Relaxed structures from a DFT study of the coincidence interface of C54 TiSi2(001) with N-terminated TiN(111)

They can include metastable forms and reference structures, such as a clean host or a free molecule. Learned potentials proposed many of the starting structures, and made any amorphous part.

A periodic cell (N76Si80Ti97), relaxed in r2SCAN with the first 59 atoms held:
253
Lattice="11.873 4.1324 0 2.3153 12.3972 0 0.3667 0.0164 21.0143" pbc="T T T"
Si 6.387 12.348 0.488
Si 3.897 8.52 0.583
Ti 8.846 11.004 0.603
Ti 3.924 11.207 0.567
Si 8.74 5.501 0.736
Ti 11.046 15.262 0.75
Si 1.609 1.84 0.814
Ti 4.082 2.898 0.788
Si 6.398 4.281 0.845
Si 4.023 5.734 0.787
Ti 6.514 6.999 0.76
Ti 11.202 7.108 0.809
Si 8.907 8.343 0.818
Si 6.306 9.82 0.833
Si 8.775 14.176 0.828
Si 11.416 4.545 0.891
Si 11.332 9.66 0.921
Si 11.132 12.055 0.882
Si 12.975 13.608 0.884
Si 1.769 4.226 1.019
Ti 1.606 7.007 0.962
Ti 5.229 10.43 18.933
Ti 6.8 12.851 18.9
Ti 1.632 0.643 18.973
Ti 6.098 2.881 18.993
Ti 3.222 3.057 19.021
Ti 10.653 5.03 19.018
Ti 7.735 5.266 18.966
Ti 4.853 5.468 19.001
Ti 12.217 7.41 19
Ti 9.33 7.655 18.968
Ti 6.475 7.859 18.957
Ti 3.554 8.08 18.957
Ti 10.919 10.039 19.03
Ti 8.047 10.242 19
Ti 9.658 12.68 19.034
Ti 11.325 15.057 19.019
Ti 1.911 5.684 19.068
Ti 2.35 10.666 19.059
Ti 12.543 12.437 19.066
N 4.612 2.091 20.041
N 7.852 6.933 20.047
N 1.736 2.264 20.097
N 10.729 6.679 20.065
N 2.11 7.337 20.079
N 6.579 9.476 20.119
N 6.24 4.533 20.157
N 3.83 9.654 20.232
N 10.96 11.766 20.201
N 8.076 11.988 20.22
N 5.418 12.112 20.153
N 9.838 14.345 20.21
N 9.131 4.404 20.278
N 12.22 9.037 20.307
N 9.386 9.314 20.266
N 12.733 14.187 20.318
N 14.391 16.414 20.257
N 4.943 7.099 20.639
N 3.347 4.716 20.671
Ti 2.788 9.044 2.824
Si 7.547 11.786 2.825
Ti 5.233 13.232 2.813
Ti 9.976 4.92 2.911
Ti 5.223 4.966 2.921
Si 5.189 7.689 2.925
Ti 7.579 9.037 2.857
Si 5.2 10.553 2.9
Si 2.757 11.756 2.911
Ti 9.929 13.17 2.87
Si 5.262 2.227 3.009
Si 7.551 3.515 2.977
Si 2.88 3.56 3.025
Si 2.916 6.308 2.993
Si 7.677 6.347 2.988
Si 9.944 7.615 3.02
Si 9.967 10.408 2.96
Si 12.332 14.641 2.966
Si 0.548 2.224 3.051
Ti 12.387 9.055 3.082
Si 12.276 11.732 3.132
Ti 5.2 9.089 5.025
Si 7.621 10.453 4.967
Si 5.1 11.837 5.003
Ti 7.544 13.168 5.047
Ti 0.452 0.767 5.107
Si 2.867 2.177 5.089
Si 5.186 3.541 5.097
Si 9.927 3.526 5.103
Ti 2.858 4.944 5.128
Ti 7.592 4.917 5.096
Si 10.01 6.303 5.126
Si 5.265 6.363 5.075
Si 2.792 7.687 5.076
Si 7.57 7.669 5.076
Ti 9.994 9.043 5.104
Si 2.848 10.444 5.06
Si 9.919 11.782 5.067
Ti 12.323 13.198 5.129
Si 9.961 14.562 5.078
Si 12.356 7.624 5.163
Si 12.411 10.441 5.199
Si 8.709 9.736 7.145
Ti 6.391 11.153 7.064
Si 4.009 1.465 7.196
Ti 6.388 2.819 7.227
Si 8.802 4.183 7.205
Si 6.354 5.549 7.226
Ti 8.739 6.949 7.249
Ti 4.083 7.061 7.23
Si 11.178 8.284 7.223
Si 6.45 8.438 7.19
Si 3.975 9.756 7.164
Si 8.765 12.52 7.206
Si 4.026 12.566 7.229
Ti 13.484 15.209 7.249
Ti 1.669 2.879 7.33
Si 4.071 4.284 7.259
Si 11.096 5.538 7.338
Si 1.715 5.627 7.322
Si 1.766 8.377 7.275
Ti 11.121 11.078 7.255
Si 11.062 13.807 7.254
Si 10.735 9.517 9.186
Si 8.67 5.391 9.344
Si 3.835 5.671 9.332
Ti 6.364 6.974 9.313
Si 6.406 9.921 9.261
Ti 8.67 11.055 9.328
Ti 3.982 11.163 9.285
Si 6.32 12.507 9.263
Ti 3.985 2.898 9.363
Si 6.362 4.252 9.435
Si 8.592 8.434 9.376
Si 12.743 10.914 9.445
Si 10.877 12.475 9.381
Ti 11.002 15.128 9.391
Si 1.816 1.374 9.542
Si 10.967 4.198 9.486
Ti 10.978 6.932 9.517
Si 4.416 8.596 9.484
Si 8.518 13.796 9.463
Si 13.411 14.019 9.491
Si 1.553 4.039 9.557
Si 8.234 6.88 11.103
Si 3.27 9.684 11.182
Ti 2.023 5.761 11.51
Si 5.866 8.097 11.489
Ti 12.606 12.524 11.512
Ti 6.1 2.882 11.642
Ti 5.03 5.444 11.554
Ti 10.826 10.051 11.582
Si 3.973 12.186 11.565
Ti 9.599 12.675 11.586
Si 8.053 10.335 11.731
Si 3.295 3.029 11.783
Si 10.747 5.062 11.79
Si 12.252 7.401 11.755
Si 11.399 15.108 11.832
N 6.65 9.415 12.465
N 12.093 4.208 12.644
N 12.323 9.016 12.601
N 1.774 2.525 12.679
N 9.361 4.289 12.667
N 3.386 4.705 12.666
N 5.053 7.154 12.736
N 2.056 7.359 12.708
N 11.043 11.73 12.71
N 4.547 2.207 12.803
N 6.268 4.515 12.785
N 10.896 6.612 12.759
N 7.975 6.884 12.82
N 9.362 9.396 12.751
N 8.147 11.841 12.761
N 5.185 12.162 12.813
N 12.603 14.161 12.809
N 9.889 14.388 12.75
N 3.66 9.741 12.877
Ti 3.438 6.467 13.909
Ti 6.619 11.255 13.929
Ti 8.262 13.578 13.948
Ti 3.139 1.396 14.007
Ti 7.571 3.613 14.025
Ti 9.283 5.986 14.037
Ti 6.405 6.153 13.991
Ti 10.819 8.401 13.995
Ti 7.999 8.562 13.988
Ti 5.052 8.792 14.011
Ti 2.149 8.963 13.963
Ti 12.395 10.764 13.967
Ti 9.591 11.004 14.049
Ti 11.135 13.326 14.022
Ti 4.73 3.873 14.073
Ti 1.862 4.103 14.072
Ti 12.197 5.756 14.122
Ti 3.79 11.377 14.076
Ti 12.874 15.72 14.106
N 6.122 2.863 15.238
N 7.776 5.244 15.25
N 4.848 5.503 15.244
N 9.359 7.64 15.245
N 6.473 7.856 15.217
N 3.567 8.073 15.229
N 8.055 10.251 15.217
N 5.196 10.452 15.225
N 6.798 12.865 15.227
N 1.639 0.685 15.288
N 3.218 3.104 15.26
N 10.663 5.026 15.258
N 1.963 5.732 15.252
N 12.238 7.464 15.255
N 10.95 10.033 15.275
N 2.315 10.642 15.291
N 12.551 12.418 15.264
N 9.667 12.662 15.276
N 11.33 15.033 15.268
Ti 4.617 2.165 16.476
Ti 1.745 2.375 16.531
Ti 9.155 4.314 16.505
Ti 6.258 4.533 16.534
Ti 3.36 4.762 16.526
Ti 10.744 6.695 16.493
Ti 7.843 6.909 16.462
Ti 4.973 7.115 16.468
Ti 2.086 7.326 16.537
Ti 12.338 9.097 16.525
Ti 9.456 9.305 16.487
Ti 6.568 9.522 16.483
Ti 3.691 9.743 16.488
Ti 11.075 11.694 16.549
Ti 8.18 11.911 16.454
Ti 5.294 12.123 16.458
Ti 12.709 14.086 16.541
Ti 9.836 14.325 16.514
Ti 14.309 16.482 16.545
N 3.123 1.424 17.712
N 9.247 5.977 17.749
N 6.331 6.187 17.742
N 7.943 8.582 17.712
N 5.077 8.773 17.705
N 6.699 11.176 17.684
N 8.316 13.604 17.709
N 7.639 3.582 17.752
N 4.732 3.817 17.753
N 1.855 4.036 17.773
N 12.128 5.752 17.753
N 3.461 6.401 17.78
N 10.841 8.386 17.751
N 2.19 9.002 17.78
N 12.449 10.759 17.8
N 9.55 10.985 17.771
N 3.825 11.383 17.762
N 11.185 13.375 17.786
N 12.832 15.744 17.786

A periodic cell (N76Si80Ti97), relaxed in r2SCAN with the first 59 atoms held:
253
Lattice="11.873 4.1324 0 2.3153 12.3972 0 0.3667 0.0164 21.0143" pbc="T T T"
Si 6.387 12.348 0.488
Si 3.897 8.52 0.583
Ti 8.846 11.004 0.603
Ti 3.924 11.207 0.567
Si 8.74 5.501 0.736
Ti 11.046 15.262 0.75
Si 1.609 1.84 0.814
Ti 4.082 2.898 0.788
Si 6.398 4.281 0.845
Si 4.023 5.734 0.787
Ti 6.514 6.999 0.76
Ti 11.202 7.108 0.809
Si 8.907 8.343 0.818
Si 6.306 9.82 0.833
Si 8.775 14.176 0.828
Si 11.416 4.545 0.891
Si 11.332 9.66 0.921
Si 11.132 12.055 0.882
Si 12.975 13.608 0.884
Si 1.769 4.226 1.019
Ti 1.606 7.007 0.962
Ti 5.229 10.43 18.933
Ti 6.8 12.851 18.9
Ti 1.632 0.643 18.973
Ti 6.098 2.881 18.993
Ti 3.222 3.057 19.021
Ti 10.653 5.03 19.018
Ti 7.735 5.266 18.966
Ti 4.853 5.468 19.001
Ti 12.217 7.41 19
Ti 9.33 7.655 18.968
Ti 6.475 7.859 18.957
Ti 3.554 8.08 18.957
Ti 10.919 10.039 19.03
Ti 8.047 10.242 19
Ti 9.658 12.68 19.034
Ti 11.325 15.057 19.019
Ti 1.911 5.684 19.068
Ti 2.35 10.666 19.059
Ti 12.543 12.437 19.066
N 4.612 2.091 20.041
N 7.852 6.933 20.047
N 1.736 2.264 20.097
N 10.729 6.679 20.065
N 2.11 7.337 20.079
N 6.579 9.476 20.119
N 6.24 4.533 20.157
N 3.83 9.654 20.232
N 10.96 11.766 20.201
N 8.076 11.988 20.22
N 5.418 12.112 20.153
N 9.838 14.345 20.21
N 9.131 4.404 20.278
N 12.22 9.037 20.307
N 9.386 9.314 20.266
N 12.733 14.187 20.318
N 14.391 16.414 20.257
N 4.943 7.099 20.639
N 3.347 4.716 20.671
Ti 2.797 9.054 2.819
Si 7.56 11.807 2.825
Ti 5.242 13.25 2.811
Ti 9.985 4.935 2.904
Ti 5.231 4.985 2.927
Si 5.199 7.704 2.93
Ti 7.593 9.05 2.861
Si 5.213 10.568 2.894
Si 2.766 11.764 2.894
Ti 9.943 13.189 2.876
Si 5.275 2.247 3.012
Si 0.563 2.262 3.045
Si 7.559 3.536 2.981
Si 2.888 3.579 3.031
Si 2.926 6.32 2.985
Si 7.685 6.351 2.991
Si 9.947 7.637 3.002
Si 9.975 10.43 2.958
Si 12.349 14.664 2.953
Ti 12.397 9.076 3.084
Si 12.288 11.752 3.124
Ti 5.242 9.108 5.024
Si 2.887 10.468 5.033
Si 7.662 10.476 4.961
Si 5.143 11.857 4.986
Ti 7.565 13.197 5.05
Ti 0.497 0.781 5.065
Si 2.876 2.21 5.099
Si 9.931 3.548 5.095
Si 5.193 3.566 5.102
Ti 7.607 4.933 5.119
Ti 2.855 4.977 5.136
Si 10.022 6.337 5.095
Si 5.28 6.388 5.089
Si 2.824 7.698 5.057
Si 7.616 7.669 5.082
Ti 10.018 9.063 5.094
Si 9.946 11.792 5.092
Ti 12.324 13.234 5.107
Si 9.973 14.593 5.073
Si 12.331 7.653 5.192
Si 12.404 10.486 5.206
Ti 6.433 11.179 7.042
Si 11.119 5.458 7.147
Si 4.03 9.792 7.148
Si 8.763 9.771 7.145
Si 4.034 1.507 7.203
Ti 6.416 2.872 7.231
Si 8.829 4.23 7.241
Si 6.363 5.59 7.237
Si 6.492 8.434 7.161
Si 1.801 8.555 7.155
Si 4.087 12.579 7.203
Si 8.803 12.586 7.2
Ti 13.525 15.249 7.218
Si 4.038 4.304 7.265
Si 1.565 5.476 7.278
Ti 8.819 6.981 7.295
Ti 4.067 7.104 7.261
Si 11.207 8.498 7.26
Ti 11.145 11.11 7.327
Si 11.1 13.868 7.264
Ti 1.664 2.857 7.363
Si 10.916 6.817 9.056
Si 1.974 7.154 9.075
Si 6.42 9.881 9.215
Si 6.46 12.473 9.234
Si 11.248 4.126 9.349
Si 3.995 5.659 9.331
Ti 6.403 7.03 9.326
Si 8.508 8.543 9.341
Ti 8.74 11.113 9.266
Ti 4.083 11.166 9.289
Ti 4.014 2.959 9.392
Si 10.953 12.622 9.381
Si 13.438 13.982 9.445
Ti 11.125 15.243 9.433
Si 6.412 4.268 9.468
Si 8.595 5.425 9.471
Si 4.379 8.569 9.475
Si 8.635 13.89 9.465
Si 2.083 1.316 9.622
Si 1.207 3.829 9.699
Si 11.528 10.301 9.921
Si 8.136 6.968 11.17
Si 3.24 9.695 11.178
Si 9.526 9.691 11.16
Ti 1.919 5.728 11.439
Si 5.801 8.122 11.508
Ti 6.786 11.192 11.496
Ti 12.612 12.466 11.479
Ti 10.493 5.065 11.552
Ti 5.003 5.412 11.589
Si 3.918 12.215 11.55
Ti 9.623 12.552 11.609
Ti 6.107 2.853 11.673
Si 3.312 3.019 11.809
Si 12.319 7.445 11.891
Si 11.355 15.073 11.887
N 6.489 9.433 12.522
N 1.806 2.482 12.735
N 12.083 4.151 12.651
N 3.368 4.69 12.674
N 10.907 6.715 12.671
N 5.016 7.121 12.741
N 2.032 7.319 12.691
N 5.268 12.11 12.698
N 4.557 2.185 12.815
N 9.17 4.222 12.806
N 6.257 4.501 12.802
N 12.396 8.994 12.757
N 9.475 9.307 12.831
N 11.051 11.755 12.775
N 8.138 11.918 12.793
N 12.58 14.124 12.803
N 9.866 14.331 12.772
N 7.911 6.906 12.864
N 3.642 9.72 12.872
Ti 3.404 6.448 13.893
Ti 12.363 10.757 13.928
Ti 3.143 1.378 14.018
Ti 7.605 3.628 14.033
Ti 9.309 5.964 13.97
Ti 6.386 6.141 14.01
Ti 10.844 8.367 13.996
Ti 7.961 8.58 13.953
Ti 5.032 8.774 14.004
Ti 2.138 8.962 13.957
Ti 9.576 10.987 13.998
Ti 3.788 11.381 14.044
Ti 8.272 13.586 13.993
Ti 4.734 3.844 14.099
Ti 1.904 4.081 14.116
Ti 12.165 5.72 14.058
Ti 6.679 11.196 14.051
Ti 11.132 13.364 14.076
Ti 12.897 15.741 14.056
N 10.65 5.028 15.246
N 4.839 5.496 15.25
N 9.349 7.643 15.225
N 6.462 7.854 15.218
N 3.547 8.059 15.23
N 8.066 10.236 15.23
N 5.179 10.436 15.242
N 1.639 0.673 15.265
N 6.122 2.866 15.266
N 3.235 3.072 15.289
N 7.771 5.251 15.261
N 1.956 5.721 15.252
N 12.249 7.438 15.255
N 10.949 10.026 15.261
N 2.316 10.636 15.273
N 12.546 12.408 15.258
N 9.668 12.643 15.274
N 6.802 12.862 15.266
N 11.337 15.04 15.289
Ti 4.614 2.161 16.496
Ti 1.735 2.358 16.516
Ti 9.152 4.307 16.496
Ti 3.365 4.756 16.537
Ti 10.743 6.695 16.493
Ti 7.842 6.912 16.46
Ti 4.969 7.115 16.468
Ti 2.08 7.316 16.53
Ti 12.343 9.092 16.529
Ti 9.452 9.316 16.475
Ti 6.566 9.51 16.49
Ti 3.684 9.735 16.492
Ti 11.071 11.69 16.544
Ti 8.192 11.906 16.472
Ti 5.289 12.117 16.471
Ti 12.71 14.08 16.537
Ti 9.825 14.318 16.522
Ti 14.311 16.478 16.522
Ti 6.243 4.523 16.557
N 3.116 1.415 17.719
N 12.124 5.745 17.75
N 9.246 5.975 17.746
N 6.332 6.186 17.741
N 10.837 8.385 17.744
N 7.948 8.578 17.712
N 5.074 8.77 17.708
N 6.696 11.174 17.689
N 8.316 13.6 17.722
N 7.642 3.582 17.755
N 4.727 3.813 17.767
N 1.852 4.028 17.771
N 3.456 6.398 17.783
N 2.189 8.998 17.778
N 12.446 10.757 17.8
N 9.553 10.984 17.777
N 3.821 11.381 17.758
N 11.188 13.375 17.785
N 12.834 15.744 17.781

A periodic cell (N76Si80Ti97), relaxed in r2SCAN with the first 59 atoms held:
253
Lattice="11.873 4.1324 0 2.3153 12.3972 0 0.3063 0.0938 21.0042" pbc="T T T"
Si 6.385 12.35 0.488
Si 3.895 8.522 0.583
Ti 8.845 11.006 0.603
Ti 3.922 11.209 0.566
Si 8.738 5.504 0.736
Ti 11.044 15.265 0.749
Si 1.607 1.843 0.814
Ti 4.08 2.901 0.788
Si 6.395 4.284 0.844
Si 4.021 5.737 0.786
Ti 6.512 7.001 0.759
Ti 11.2 7.111 0.808
Si 8.905 8.346 0.818
Si 6.304 9.823 0.833
Si 8.773 14.179 0.828
Si 11.413 4.548 0.89
Si 11.329 9.663 0.921
Si 11.13 12.058 0.882
Si 12.973 13.611 0.883
Si 1.766 4.23 1.019
Ti 1.603 7.01 0.961
Ti 6.421 7.929 18.948
Ti 3.5 8.15 18.948
Ti 5.175 10.5 18.924
Ti 6.746 12.921 18.891
Ti 1.578 0.713 18.964
Ti 6.043 2.951 18.984
Ti 3.167 3.127 19.012
Ti 10.599 5.1 19.009
Ti 7.681 5.336 18.957
Ti 4.798 5.538 18.992
Ti 12.162 7.48 18.991
Ti 9.275 7.725 18.959
Ti 10.864 10.109 19.021
Ti 7.993 10.312 18.991
Ti 9.603 12.75 19.025
Ti 11.27 15.127 19.01
Ti 1.856 5.755 19.059
Ti 2.295 10.737 19.05
Ti 12.488 12.507 19.057
N 4.554 2.164 20.031
N 7.794 7.007 20.037
N 1.678 2.338 20.087
N 6.182 4.607 20.147
N 10.671 6.753 20.056
N 2.052 7.411 20.069
N 6.521 9.55 20.11
N 5.36 12.186 20.144
N 3.772 9.729 20.222
N 10.901 11.841 20.192
N 8.017 12.063 20.21
N 9.78 14.42 20.2
N 14.333 16.489 20.247
N 9.073 4.479 20.268
N 12.162 9.112 20.297
N 9.327 9.389 20.256
N 12.675 14.261 20.308
N 4.884 7.175 20.629
N 3.288 4.793 20.661
Ti 2.792 9.052 2.821
Si 7.557 11.812 2.842
Ti 5.24 13.242 2.798
Ti 9.975 4.934 2.908
Ti 5.228 4.98 2.93
Si 5.191 7.697 2.929
Ti 7.586 9.053 2.872
Si 5.208 10.565 2.892
Si 2.757 11.767 2.899
Ti 9.936 13.191 2.895
Si 5.278 2.238 3.024
Si 0.556 2.253 3.038
Si 7.55 3.536 2.993
Si 2.883 3.578 3.027
Si 2.926 6.314 2.986
Si 7.681 6.345 2.989
Si 9.939 7.635 3.007
Si 9.971 10.425 2.966
Si 12.345 14.668 2.957
Ti 12.392 9.076 3.083
Si 12.281 11.751 3.127
Ti 5.226 9.104 5.017
Si 2.886 10.468 5.036
Si 7.643 10.478 4.978
Si 5.153 11.852 4.988
Ti 0.503 0.79 5.074
Si 2.907 2.193 5.076
Si 5.176 3.549 5.125
Si 9.915 3.553 5.107
Ti 7.594 4.941 5.136
Ti 2.846 4.959 5.146
Si 10.016 6.33 5.104
Si 5.265 6.381 5.099
Si 2.811 7.687 5.066
Si 7.598 7.661 5.077
Ti 10 9.054 5.11
Si 9.965 11.784 5.106
Ti 7.561 13.196 5.094
Ti 12.318 13.241 5.108
Si 9.961 14.609 5.113
Si 12.31 7.656 5.164
Si 12.4 10.493 5.199
Si 6.46 8.412 7.139
Si 1.823 8.594 7.143
Ti 6.437 11.194 7.091
Si 11.128 5.472 7.183
Si 4.034 9.792 7.16
Si 8.775 9.792 7.157
Si 4.083 12.535 7.165
Si 8.828 12.546 7.222
Ti 13.522 15.266 7.231
Si 3.959 1.485 7.265
Ti 1.637 2.83 7.254
Ti 6.382 2.877 7.326
Si 8.819 4.248 7.262
Si 4.033 4.267 7.296
Si 1.563 5.47 7.275
Si 6.326 5.58 7.258
Ti 8.825 6.986 7.292
Ti 4.024 7.063 7.29
Si 11.203 8.48 7.272
Si 11.115 13.871 7.277
Ti 11.186 11.097 7.359
Si 11.104 6.859 9.123
Si 1.764 7.226 9.073
Si 6.334 9.799 9.149
Si 8.42 8.546 9.234
Ti 6.359 7.046 9.331
Ti 8.761 11.067 9.337
Ti 4.026 11.22 9.295
Si 4.643 2.962 9.411
Si 11.252 4.169 9.358
Si 3.768 5.709 9.414
Si 11.053 12.608 9.399
Si 8.828 13.768 9.445
Ti 11.127 15.264 9.448
Si 2.357 1.537 9.497
Si 1.701 3.987 9.504
Si 6.619 4.431 9.522
Si 8.754 5.533 9.47
Si 4.297 8.584 9.49
Si 6.433 12.201 9.475
Si 13.454 14.02 9.486
Si 11.463 10.252 9.955
Si 9.629 9.296 11.13
Si 8.108 7.021 11.175
Si 3.249 9.758 11.198
Ti 1.882 5.796 11.449
Si 5.768 8.205 11.477
Si 7.418 10.858 11.451
Ti 12.575 12.538 11.519
Ti 6.105 2.907 11.633
Ti 3.176 3.077 11.582
Ti 10.484 5.111 11.578
Ti 4.98 5.541 11.618
Ti 12.096 7.589 11.591
Si 3.895 12.296 11.56
Ti 9.68 12.633 11.617
Si 11.334 15.137 11.899
N 6.547 9.562 12.396
N 3.343 4.837 12.641
N 4.574 2.215 12.735
N 12.02 4.201 12.652
N 10.698 6.739 12.746
N 5.003 7.239 12.745
N 2.007 7.419 12.718
N 8.102 11.913 12.723
N 1.664 2.481 12.753
N 9.122 4.283 12.826
N 6.224 4.569 12.788
N 12.328 9.149 12.763
N 11.027 11.82 12.803
N 5.14 12.212 12.8
N 12.546 14.191 12.829
N 9.84 14.384 12.774
N 7.848 6.976 12.868
N 9.405 9.378 12.851
N 3.605 9.796 12.894
Ti 3.072 1.503 13.922
Ti 3.363 6.511 13.888
Ti 12.34 10.809 13.93
Ti 8.199 13.651 13.946
Ti 7.535 3.678 14.033
Ti 4.669 3.912 14.022
Ti 1.872 4.138 13.985
Ti 12.136 5.858 13.981
Ti 9.257 6.028 13.968
Ti 6.341 6.216 14.018
Ti 10.825 8.411 13.959
Ti 7.93 8.648 13.984
Ti 4.983 8.864 14.024
Ti 2.096 9.041 13.97
Ti 9.544 11.03 14.002
Ti 6.566 11.32 13.954
Ti 3.72 11.472 14.055
Ti 11.097 13.421 14.103
Ti 12.83 15.804 14.084
N 6.055 2.926 15.241
N 3.176 3.152 15.248
N 10.602 5.101 15.242
N 4.786 5.553 15.235
N 1.911 5.779 15.24
N 12.199 7.517 15.235
N 9.299 7.709 15.228
N 6.41 7.926 15.217
N 3.51 8.133 15.225
N 8.002 10.318 15.199
N 5.133 10.529 15.226
N 6.735 12.936 15.217
N 1.57 0.764 15.256
N 7.711 5.311 15.259
N 10.902 10.094 15.261
N 2.259 10.715 15.286
N 12.503 12.479 15.269
N 9.607 12.709 15.258
N 11.276 15.108 15.295
Ti 4.555 2.222 16.463
Ti 1.673 2.436 16.501
Ti 11.927 4.153 16.539
Ti 9.077 4.374 16.505
Ti 6.176 4.587 16.54
Ti 3.307 4.827 16.515
Ti 10.67 6.759 16.493
Ti 7.771 6.979 16.467
Ti 4.917 7.19 16.464
Ti 2.031 7.399 16.534
Ti 12.284 9.162 16.505
Ti 9.399 9.388 16.482
Ti 6.518 9.587 16.47
Ti 3.635 9.821 16.489
Ti 8.141 11.962 16.454
Ti 5.241 12.189 16.454
Ti 12.654 14.157 16.54
Ti 9.766 14.383 16.511
Ti 11.017 11.769 16.556
N 3.06 1.489 17.7
N 7.574 3.647 17.749
N 4.665 3.877 17.75
N 12.068 5.821 17.738
N 9.185 6.045 17.743
N 6.272 6.25 17.736
N 10.786 8.455 17.734
N 7.891 8.65 17.703
N 5.023 8.843 17.699
N 6.64 11.249 17.675
N 3.77 11.46 17.75
N 8.256 13.668 17.704
N 1.798 4.101 17.757
N 3.402 6.468 17.771
N 2.135 9.072 17.775
N 12.397 10.826 17.789
N 9.499 11.055 17.769
N 11.129 13.449 17.782
N 12.772 15.819 17.78
